Relaxed crystal structures

ScGa5As (P4/mmm), relaxed in r2SCAN:
{"group": "P4/mmm", "cell": {"a": 3.985, "c": 8.132}, "sites": [["Sc", "1a", 0, 0, 0], ["Ga", "1c", 0.5, 0.5, 0], ["Ga", "4i", 0, 0.5, 0.2643], ["As", "1d", 0.5, 0.5, 0.5]]}

ScGa5As (P4/nmm), relaxed in r2SCAN:
{"group": "P4/nmm", "origin": 1, "cell": {"a": 3.883, "c": 17.655}, "sites": [["Sc", "2c", 0, 0.5, 0.0783], ["As", "2c", 0, 0.5, 0.9234], ["Ga", "2c", 0, 0.5, 0.2521], ["Ga", "2c", 0, 0.5, 0.7776], ["Ga", "4f", 0, 0, 0.368], ["Ga", "2c", 0, 0.5, 0.5135]]}

ScGa5As (P21/c), relaxed in r2SCAN:
{"group": "P2_1/c", "cell": {"a": 34.344, "b": 4.202, "c": 7.64, "beta": 91.11}, "sites": [["Ga", "4e", 0.0371, 0.0899, 0.897], ["Ga", "4e", 0.0307, 0.5895, 0.0926], ["Ga", "4e", 0.1052, 0.096, 0.387], ["Ga", "4e", 0.0981, 0.5932, 0.5846], ["Ga", "4e", 0.1747, 0.0954, 0.8763], ["Ga", "4e", 0.1648, 0.5904, 0.0741], ["Ga", "4e", 0.2442, 0.1201, 0.3634], ["Ga", "4e", 0.2317, 0.6122, 0.5704], ["Ga", "4e", 0.3134, 0.0653, 0.8776], ["Ga", "4e", 0.2983, 0.5898, 0.0655], ["As", "4e", 0.3823, 0.2601, 0.8591], ["Sc", "4e", 0.3821, 0.7429, 0.109], ["Sc", "4e", 0.4612, 0.2452, 0.8729], ["As", "4e", 0.4603, 0.7504, 0.1209]]}

ScGa5As (P-1), relaxed in r2SCAN:
{"group": "P-1", "cell": {"a": 6.533, "b": 7.643, "c": 35.206, "alpha": 94.45, "beta": 89.17, "gamma": 53.75}, "sites": [["Ga", "2i", 0.9264, 0.194, 0.0039], ["Ga", "2i", 0.651, 0.8388, 0.0231], ["Ga", "2i", 0.5127, 0.5998, 0.0334], ["Ga", "2i", 0.0918, 0.6319, 0.0601], ["Ga", "2i", 0.2286, 0.2472, 0.052], ["Ga", "2i", 0.8094, 0.2804, 0.0796], ["Ga", "2i", 0.669, 1.042, 0.0891], ["Ga", "2i", 0.2429, 0.077, 0.1167], ["Ga", "2i", 0.3904, 0.6889, 0.1084], ["Ga", "2i", -0.0305, 0.7168, 0.1349], ["Ga", "2i", 0.8309, 0.4804, 0.1477], ["Ga", "2i", 0.4088, 0.5106, 0.1721], ["Ga", "2i", 0.5518, 0.1248, 0.1633], ["Ga", "2i", 0.1385, 0.1615, 0.1934], ["Ga", "2i", -0.0067, 0.9238, 0.2004], ["Ga", "2i", 0.5647, 0.9635, 0.2291], ["Ga", "2i", 0.7339, 0.5665, 0.2221], ["Ga", "2i", 0.2925, 0.5837, 0.246], ["Ga", "2i", 0.1927, 0.321, 0.2719], ["Ga", "2i", 0.7375, 0.3861, 0.2796], ["Ga", "2i", 0.8856, 0.9889, 0.2737], ["Ga", "2i", 0.5671, 0.9975, 0.3193], ["Ga", "2i", 0.459, 0.723, 0.3247], ["Ga", "2i", 1.0859, 0.6679, 0.3203], ["Ga", "2i", 0.0691, 0.1525, 0.3274], ["Sc", "2i", 0.0602, 0.9327, 0.3919], ["Sc", "2i", 0.0625, 0.4314, 0.3891], ["As", "2i", 0.5628, 0.6799, 0.3909], ["As", "2i", 0.5647, 0.1746, 0.384], ["As", "2i", 0.0276, 0.2189, 0.444], ["As", "2i", 0.0293, 0.7136, 0.4439], ["Sc", "2i", 0.5279, 0.9703, 0.444], ["Sc", "2i", 0.5286, 0.4606, 0.4436], ["Sc", "1b", 0, 0, 0.5], ["Sc", "1g", 0, 0.5, 0.5], ["As", "2i", 0.5001, 0.2508, 0.5004]]}

ScGa5As (P1), relaxed in r2SCAN:
{"group": "P1", "cell": {"a": 7.596, "b": 7.651, "c": 22.503, "alpha": 89.61, "beta": 90.55, "gamma": 120.25}, "sites": [["Sc", "1a", 0.05, 0, 0], ["Sc", "1a", 0.5601, 0.0034, -0.0044], ["Sc", "1a", 0.0848, 0.5215, -0.0033], ["Sc", "1a", 0.5677, 0.4941, 0.0003], ["As", "1a", 0.2323, 0.3346, 0.0654], ["As", "1a", 0.7435, 0.3372, 0.0651], ["As", "1a", 0.2342, 0.8424, 0.0664], ["As", "1a", 0.7232, 0.8327, 0.0662], ["Sc", "1a", 0.4095, 0.1714, 0.1345], ["Sc", "1a", 0.9018, 0.1681, 0.1362], ["Sc", "1a", 0.3931, 0.6636, 0.1355], ["Sc", "1a", 0.8998, 0.6722, 0.1342], ["As", "1a", 0.0867, 0.0203, 0.2117], ["As", "1a", 0.571, -0.0138, 0.2124], ["As", "1a", 0.0545, 0.5046, 0.213], ["As", "1a", 0.5655, 0.498, 0.2113], ["Ga", "1a", 0.2363, 0.3516, 0.2703], ["Ga", "1a", 0.7202, 0.3164, 0.2674], ["Ga", "1a", 0.2407, 0.8431, 0.2674], ["Ga", "1a", 0.7532, 0.8262, 0.2658], ["Ga", "1a", -0.1047, 0.1784, 0.3996], ["Ga", "1a", 0.2174, 0.8436, 0.381], ["Ga", "1a", 0.545, 0.5109, 0.4026], ["Ga", "1a", -0.1264, 0.8553, 0.3723], ["Ga", "1a", 0.2215, 0.5119, 0.3702], ["Ga", "1a", 0.5759, 0.2174, 0.3721], ["Ga", "1a", -0.1212, 0.3416, 0.5024], ["Ga", "1a", 0.2106, 0.0014, 0.5006], ["Ga", "1a", 0.547, 0.6784, 0.5059], ["Ga", "1a", -0.1206, 0.6542, 0.4703], ["Ga", "1a", 0.2163, 0.3201, 0.4742], ["Ga", "1a", 0.538, 0.9787, 0.4646], ["Ga", "1a", -0.1153, 0.1619, 0.6043], ["Ga", "1a", 0.2147, 0.8252, 0.6058], ["Ga", "1a", 0.5491, 0.4901, 0.6077], ["Ga", "1a", -0.1151, 0.8491, 0.574], ["Ga", "1a", 0.2175, 0.5155, 0.575], ["Ga", "1a", 0.5442, 0.1791, 0.5706], ["Ga", "1a", -0.1115, 0.3459, 0.7061], ["Ga", "1a", 0.2115, 0.0086, 0.7072], ["Ga", "1a", 0.5543, 0.678, 0.7106], ["Ga", "1a", -0.1179, 0.6555, 0.6773], ["Ga", "1a", 0.2169, 0.3246, 0.6775], ["Ga", "1a", 0.5509, 0.9853, 0.6726], ["Ga", "1a", -0.0934, 0.1661, 0.804], ["Ga", "1a", 0.2085, 0.8191, 0.8071], ["Ga", "1a", 0.5653, 0.4867, 0.8187], ["Ga", "1a", -0.1188, 0.8363, 0.7841], ["Ga", "1a", 0.2378, 0.5177, 0.7843], ["Ga", "1a", 0.5547, 0.187, 0.7706], ["Ga", "1a", -0.156, 0.2987, 0.9083], ["Ga", "1a", 0.2716, 0.0172, 0.9079], ["Ga", "1a", 0.5124, 0.6832, 0.9087], ["Ga", "1a", -0.1134, 0.6751, 0.9031], ["Ga", "1a", 0.1968, 0.3156, 0.8941], ["Ga", "1a", 0.5596, 0.9893, 0.8625]]}

ScGa5As (Pc), relaxed in r2SCAN:
{"group": "Pc", "cell": {"a": 35.464, "b": 4.04, "c": 7.736, "beta": 93.15}, "sites": [["Ga", "2a", 0.0107, 0.8002, 0.158], ["Ga", "2a", 0.9924, 0.6954, 0.8464], ["Ga", "2a", 0.0803, 0.7659, 0.3184], ["Ga", "2a", 0.0594, 0.721, 0.6167], ["Ga", "2a", 0.148, 0.7521, 0.14], ["Ga", "2a", 0.1277, 0.7433, 0.8294], ["Ga", "2a", 0.2162, 0.7505, 0.3526], ["Ga", "2a", 0.1959, 0.7489, 0.6548], ["Ga", "2a", 0.2845, 0.7515, 0.1764], ["Ga", "2a", 0.2643, 0.7486, 0.8643], ["Ga", "2a", 0.3528, 0.7515, 0.3863], ["Ga", "2a", 0.3327, 0.7484, 0.6882], ["Ga", "2a", 0.4212, 0.7513, 0.2109], ["Ga", "2a", 0.401, 0.7492, 0.8984], ["Ga", "2a", 0.4894, 0.757, 0.4192], ["Ga", "2a", 0.4691, 0.7478, 0.7196], ["Ga", "2a", 0.5577, 0.7795, 0.2402], ["Ga", "2a", 0.5369, 0.7335, 0.9315], ["Ga", "2a", 0.6247, 0.8058, 0.5036], ["Ga", "2a", 0.6064, 0.6996, 0.806], ["As", "2a", 0.6931, -0.0015, 0.5706], ["Sc", "2a", 0.6948, 0.5109, 0.82], ["Sc", "2a", 0.7707, -0.005, 0.5833], ["As", "2a", 0.77, 0.5, 0.8343], ["As", "2a", 0.8471, -0.0007, 0.6037], ["Sc", "2a", 0.8464, 0.5046, 0.8525], ["Sc", "2a", 0.9223, 0.0101, 0.628], ["As", "2a", 0.924, 0.5018, 0.8794]]}

ScGa5As (P2/m), relaxed in r2SCAN:
{"group": "P2/m", "cell": {"a": 44.544, "b": 4.018, "c": 7.731, "beta": 92.82}, "sites": [["Ga", "2m", 0.008, 0, 0.1557], ["Ga", "2n", 0.0083, 0.5, 0.6556], ["Ga", "2m", 0.0616, 0, 0.3661], ["Ga", "2n", 0.0634, 0.5, 0.8647], ["Ga", "2m", 0.0462, 0, 0.6697], ["Ga", "2n", 0.0464, 0.5, 0.1653], ["Ga", "2m", 0.1162, 0, 0.1882], ["Ga", "2n", 0.1177, 0.5, 0.6852], ["Ga", "2m", 0.1017, 0, 0.874], ["Ga", "2n", 0.0999, 0.5, 0.3766], ["Ga", "2m", 0.1707, 0, 0.3899], ["Ga", "2n", 0.1726, 0.5, 0.8943], ["Ga", "2m", 0.1565, 0, 0.6957], ["Ga", "2n", 0.154, 0.5, 0.191], ["Ga", "2m", 0.2213, 0, 0.2024], ["Ga", "2n", 0.2337, 0.5, 0.7154], ["Ga", "2m", 0.2105, 0, 0.8855], ["Ga", "2n", 0.2084, 0.5, 0.4175], ["Ga", "2m", 0.2662, 0, 0.4665], ["Ga", "2n", 0.3005, 0.5, 0.9816], ["Ga", "2m", 0.2718, 0, 0.8048], ["Ga", "2n", 0.2596, 0.5, 0.2145], ["Ga", "2m", 0.3238, 0, 0.1774], ["Ga", "2n", 0.3099, 0.5, 0.4043], ["Ga", "2m", 0.3223, 0, 0.6234], ["As", "2m", 0.3794, 0, 0.2187], ["As", "2m", 0.3761, 0, 0.722], ["Sc", "2n", 0.3782, 0.5, 0.466], ["Sc", "2n", 0.3787, 0.5, 0.9716], ["Sc", "2m", 0.44, 0, 0.2336], ["Sc", "2m", 0.4393, 0, 0.7316], ["As", "2n", 0.4386, 0.5, 0.4838], ["As", "2n", 0.4385, 0.5, 0.9815], ["Sc", "1e", 0.5, 0.5, 0], ["Sc", "1h", 0.5, 0.5, 0.5], ["As", "2m", 0.5004, 0, 0.2499]]}

ScGa5As (I-4m2), relaxed in r2SCAN:
{"group": "I-4m2", "cell": {"a": 3.994, "c": 50.579}, "sites": [["As", "2a", 0, 0, 0], ["Ga", "4f", 0, 0.5, 0.0281], ["As", "4e", 0, 0, 0.5565], ["Ga", "4f", 0, 0.5, 0.9135], ["Ga", "4e", 0, 0, 0.121], ["Ga", "4e", 0, 0, 0.6271], ["Sc", "4f", 0, 0.5, 0.8303], ["Ga", "4f", 0, 0.5, 0.1649], ["Ga", "4e", 0, 0, 0.2089], ["Ga", "4e", 0, 0, 0.7097], ["Sc", "2d", 0, 0.5, 0.75], ["Ga", "2c", 0, 0.5, 0.25]]}

ScGa5As (Pmmm), relaxed in r2SCAN:
{"group": "Pmmm", "cell": {"a": 48.617, "b": 3.921, "c": 7.54}, "sites": [["Ga", "2q", 0, 0, 0.1662], ["Ga", "4x", 0.0283, 0.5, 0.3335], ["Ga", "4w", 0.0567, 0, 0.1666], ["Ga", "4x", 0.085, 0.5, 0.3339], ["Ga", "4w", 0.113, 0, 0.1666], ["Ga", "4x", 0.1414, 0.5, 0.3334], ["Ga", "4w", 0.1698, 0, 0.1664], ["Ga", "4x", 0.1982, 0.5, 0.3336], ["Ga", "4w", 0.2259, 0, 0.1671], ["Ga", "4x", 0.2557, 0.5, 0.335], ["Ga", "4w", 0.2817, 0, 0.1672], ["Ga", "4x", 0.3123, 0.5, 0.3327], ["Ga", "4w", 0.3367, 0, 0.1648], ["As", "4w", 0.3867, 0, 0.2544], ["Sc", "2k", 0.3881, 0.5, 0], ["Sc", "2l", 0.3893, 0.5, 0.5], ["Sc", "4w", 0.4444, 0, 0.2489], ["As", "2k", 0.4433, 0.5, 0], ["As", "2l", 0.4436, 0.5, 0.5], ["As", "2s", 0.5, 0, 0.2499], ["Sc", "1f", 0.5, 0.5, 0], ["Sc", "1h", 0.5, 0.5, 0.5]]}

ScGa5As (Pmm2), relaxed in r2SCAN:
{"group": "Pmm2", "cell": {"a": 48.459, "b": 7.531, "c": 3.933}, "sites": [["Ga", "2g", 0, 0.1666, 0], ["Ga", "4i", 0.0284, 0.3336, 0.5016], ["Ga", "4i", 0.0566, 0.1667, 0.0064], ["Ga", "4i", 0.0851, 0.3335, 0.5149], ["Ga", "4i", 0.1131, 0.1667, 0.0245], ["Ga", "4i", 0.1416, 0.3333, 0.5361], ["Ga", "4i", 0.1699, 0.1664, 0.0492], ["Ga", "4i", 0.1983, 0.3336, 0.5631], ["Ga", "4i", 0.226, 0.1673, 0.0792], ["Ga", "4i", 0.2559, 0.3349, 0.5962], ["Ga", "4i", 0.282, 0.1672, 0.1055], ["Ga", "4i", 0.3125, 0.3329, 0.6114], ["Ga", "4i", 0.337, 0.1667, 0.1104], ["As", "4i", 0.3862, 0.2538, 0.2568], ["Sc", "2e", 0.3884, 0, 0.7573], ["Sc", "2f", 0.3887, 0.5, 0.7548], ["Sc", "4i", 0.4441, 0.2492, 0.2396], ["As", "2e", 0.4434, 0, 0.741], ["As", "2f", 0.4433, 0.5, 0.7406], ["As", "2h", 0.5, 0.2501, 0.2408], ["Sc", "1c", 0.5, 0, 0.7412], ["Sc", "1d", 0.5, 0.5, 0.7404]]}

ScGa5As (Cm), relaxed in r2SCAN:
{"group": "Cm", "cell": {"a": 12.325, "b": 4.104, "c": 55.07, "beta": 91.05}, "sites": [["Ga", "2a", 0.189, 0, 0.9938], ["Ga", "2a", 0.8229, 0, 0.0095], ["Ga", "2a", 0.4268, 0, 0.9919], ["Ga", "2a", 0.5968, 0, 0.0176], ["Ga", "2a", 0.9041, 0, 0.0522], ["Ga", "2a", 0.5298, 0, 0.0664], ["Ga", "2a", 0.1329, 0, 0.0462], ["Ga", "2a", 0.3026, 0, 0.0718], ["Ga", "2a", 0.6084, 0, 0.1084], ["Ga", "2a", 0.2324, 0, 0.1208], ["Ga", "2a", 0.8353, 0, 0.1014], ["Ga", "2a", 0.0041, 0, 0.127], ["Ga", "2a", 0.3117, 0, 0.1628], ["Ga", "2a", 0.935, 0, 0.1755], ["Ga", "2a", 0.5389, 0, 0.1565], ["Ga", "2a", 0.7084, 0, 0.1819], ["Ga", "2a", 0.0144, 0, 0.2174], ["Ga", "2a", 0.6371, 0, 0.2302], ["Ga", "2a", 0.2409, 0, 0.2112], ["Ga", "2a", 0.4106, 0, 0.2364], ["Ga", "2a", 0.7167, 0, 0.2721], ["Ga", "2a", 0.3393, 0, 0.2847], ["Ga", "2a", 0.9432, 0, 0.2657], ["Ga", "2a", 0.1126, 0, 0.291], ["Ga", "2a", 0.4193, 0, 0.3266], ["Ga", "2a", 0.0421, 0, 0.3393], ["Ga", "2a", 0.6459, 0, 0.3203], ["Ga", "2a", 0.8156, 0, 0.3455], ["Ga", "2a", 0.1221, 0, 0.3811], ["Ga", "2a", 0.7446, 0, 0.3938], ["Ga", "2a", 0.3485, 0, 0.3748], ["Ga", "2a", 0.5181, 0, 0.4001], ["Ga", "2a", 0.8245, 0, 0.4357], ["Ga", "2a", 0.4472, 0, 0.4483], ["Ga", "2a", 0.0511, 0, 0.4293], ["Ga", "2a", 0.2203, 0, 0.4547], ["Ga", "2a", 0.5278, 0, 0.4901], ["Ga", "2a", 0.15, 0, 0.5033], ["Ga", "2a", 0.7533, 0, 0.4839], ["Ga", "2a", 0.9224, 0, 0.5094], ["Ga", "2a", 0.2334, 0, 0.5451], ["Ga", "2a", 0.8583, 0, 0.5582], ["Ga", "2a", 0.4584, 0, 0.5383], ["Ga", "2a", 0.6283, 0, 0.5635], ["Ga", "2a", 0.9247, 0, 0.6014], ["Ga", "2a", 0.5489, 0, 0.6123], ["Ga", "2a", 0.1518, 0, 0.593], ["Ga", "2a", 0.3261, 0, 0.6173], ["Ga", "2a", 0.6384, 0, 0.6532], ["Ga", "2a", 0.0057, 0, 0.9673], ["As", "2a", 0.2623, 0, 0.6605], ["Sc", "2a", 0.8907, 0, 0.6803], ["As", "2a", 0.5301, 0, 0.691], ["Sc", "2a", 0.1673, 0, 0.7082], ["As", "2a", 0.8048, 0, 0.7226], ["Sc", "2a", 0.4436, 0, 0.7384], ["As", "2a", 0.0804, 0, 0.7521], ["Sc", "2a", 0.7171, 0, 0.7679], ["As", "2a", 0.3546, 0, 0.7821], ["Sc", "2a", -0.008, 0, 0.7974], ["As", "2a", 0.6288, 0, 0.812], ["Sc", "2a", 0.2666, 0, 0.8269], ["As", "2a", 0.9031, 0, 0.8421], ["Sc", "2a", 0.5408, 0, 0.8565], ["As", "2a", 0.1777, 0, 0.8718], ["Sc", "2a", 0.8141, 0, 0.8865], ["As", "2a", 0.4536, 0, 0.9017], ["Sc", "2a", 0.0904, 0, 0.9155], ["As", "2a", 0.722, 0, 0.9332], ["Sc", "2a", 0.3535, 0, 0.9433]]}

ScGa5As (Cm), relaxed in r2SCAN:
{"group": "Cm", "cell": {"a": 12.443, "b": 4.083, "c": 60.135, "beta": 92.42}, "sites": [["Ga", "2a", 0.192, 0, 0.9948], ["Ga", "2a", 0.8005, 0, 0.0114], ["Ga", "2a", 0.4121, 0, 0.9912], ["Ga", "2a", 0.5725, 0, 0.0179], ["Ga", "2a", 0.888, 0, 0.05], ["Ga", "2a", 0.511, 0, 0.0616], ["Ga", "2a", 0.1196, 0, 0.0428], ["Ga", "2a", 0.2845, 0, 0.0678], ["Ga", "2a", 0.5936, 0, 0.1001], ["Ga", "2a", 0.2146, 0, 0.1126], ["Ga", "2a", 0.8177, 0, 0.0944], ["Ga", "2a", -0.0111, 0, 0.1177], ["Ga", "2a", 0.3006, 0, 0.1507], ["Ga", "2a", 0.9246, 0, 0.1621], ["Ga", "2a", 0.5275, 0, 0.1446], ["Ga", "2a", 0.6978, 0, 0.1681], ["Ga", "2a", 0.0086, 0, 0.2004], ["Ga", "2a", 0.6316, 0, 0.2123], ["Ga", "2a", 0.2347, 0, 0.1948], ["Ga", "2a", 0.4059, 0, 0.218], ["Ga", "2a", 0.7157, 0, 0.2506], ["Ga", "2a", 0.3388, 0, 0.2623], ["Ga", "2a", 0.9417, 0, 0.2448], ["Ga", "2a", 0.1127, 0, 0.268], ["Ga", "2a", 0.4232, 0, 0.3006], ["Ga", "2a", 0.0463, 0, 0.3123], ["Ga", "2a", 0.649, 0, 0.2948], ["Ga", "2a", 0.8201, 0, 0.3179], ["Ga", "2a", 0.1307, 0, 0.3505], ["Ga", "2a", 0.7538, 0, 0.3622], ["Ga", "2a", 0.3567, 0, 0.3448], ["Ga", "2a", 0.5279, 0, 0.3679], ["Ga", "2a", 0.8385, 0, 0.4004], ["Ga", "2a", 0.4615, 0, 0.4122], ["Ga", "2a", 0.0643, 0, 0.3947], ["Ga", "2a", 0.2354, 0, 0.4179], ["Ga", "2a", 0.5457, 0, 0.4505], ["Ga", "2a", 0.1689, 0, 0.4621], ["Ga", "2a", 0.7718, 0, 0.4446], ["Ga", "2a", 0.9425, 0, 0.4679], ["Ga", "2a", 0.2538, 0, 0.5004], ["Ga", "2a", 0.8766, 0, 0.5124], ["Ga", "2a", 0.4789, 0, 0.4947], ["Ga", "2a", 0.6494, 0, 0.5181], ["Ga", "2a", 0.9646, 0, 0.5506], ["Ga", "2a", 0.5894, 0, 0.5629], ["Ga", "2a", 0.1886, 0, 0.5446], ["Ga", "2a", 0.3605, 0, 0.5675], ["Ga", "2a", 0.6601, 0, 0.6025], ["Ga", "2a", 0.2846, 0, 0.6122], ["Ga", "2a", 0.8864, 0, 0.5946], ["Ga", "2a", 0.0622, 0, 0.6169], ["Ga", "2a", 0.378, 0, 0.6497], ["Ga", "2a", 0.0161, 0, 0.9684], ["Ga", "2a", 0.6368, 0, 0.9616], ["As", "2a", 1.0025, 0, 0.6566], ["Sc", "2a", 0.6329, 0, 0.6745], ["As", "2a", 0.2735, 0, 0.6843], ["Sc", "2a", 0.9124, 0, 0.7], ["As", "2a", 0.5514, 0, 0.7132], ["Sc", "2a", 0.1916, 0, 0.7277], ["As", "2a", 0.8298, 0, 0.7401], ["Sc", "2a", 0.4679, 0, 0.7547], ["As", "2a", 0.107, 0, 0.7676], ["Sc", "2a", 0.746, 0, 0.7816], ["As", "2a", 0.3843, 0, 0.7951], ["Sc", "2a", 1.0232, 0, 0.8087], ["As", "2a", 0.6619, 0, 0.8223], ["Sc", "2a", 0.3003, 0, 0.8359], ["As", "2a", 0.9392, 0, 0.8497], ["Sc", "2a", 0.5781, 0, 0.8629], ["As", "2a", 0.2162, 0, 0.8772], ["Sc", "2a", 0.8552, 0, 0.8898], ["As", "2a", 0.4948, 0, 0.9043], ["Sc", "2a", 0.1322, 0, 0.9171], ["As", "2a", 0.7724, 0, 0.9325], ["Sc", "2a", 0.4064, 0, 0.9434]]}

ScGa5As (P21/c), relaxed in r2SCAN:
{"group": "P2_1/c", "cell": {"a": 36.007, "b": 3.995, "c": 7.809, "beta": 94.99}, "sites": [["Sc", "4e", 0.0372, 0.2435, 0.14], ["Sc", "4e", 0.1125, 0.7427, 0.4182], ["Ga", "4e", 0.1805, 0.0376, 0.1703], ["Ga", "4e", 0.199, 0.5366, 0.3702], ["Ga", "4e", 0.2493, 0.0306, 0.3422], ["Ga", "4e", 0.267, 0.5243, 0.547], ["Ga", "4e", 0.3156, 0.0131, 0.58], ["Ga", "4e", 0.3338, 0.5075, 0.3913], ["Ga", "4e", 0.3812, 0.003, 0.4158], ["Ga", "4e", 0.4042, 0.4992, 0.6251], ["Ga", "4e", 0.4521, -0.003, 0.5652], ["Ga", "4e", 0.4766, 0.4953, 0.7771], ["As", "4e", 0.0382, 0.7491, 0.3899], ["As", "4e", 0.1139, 0.2514, 0.6719]]}
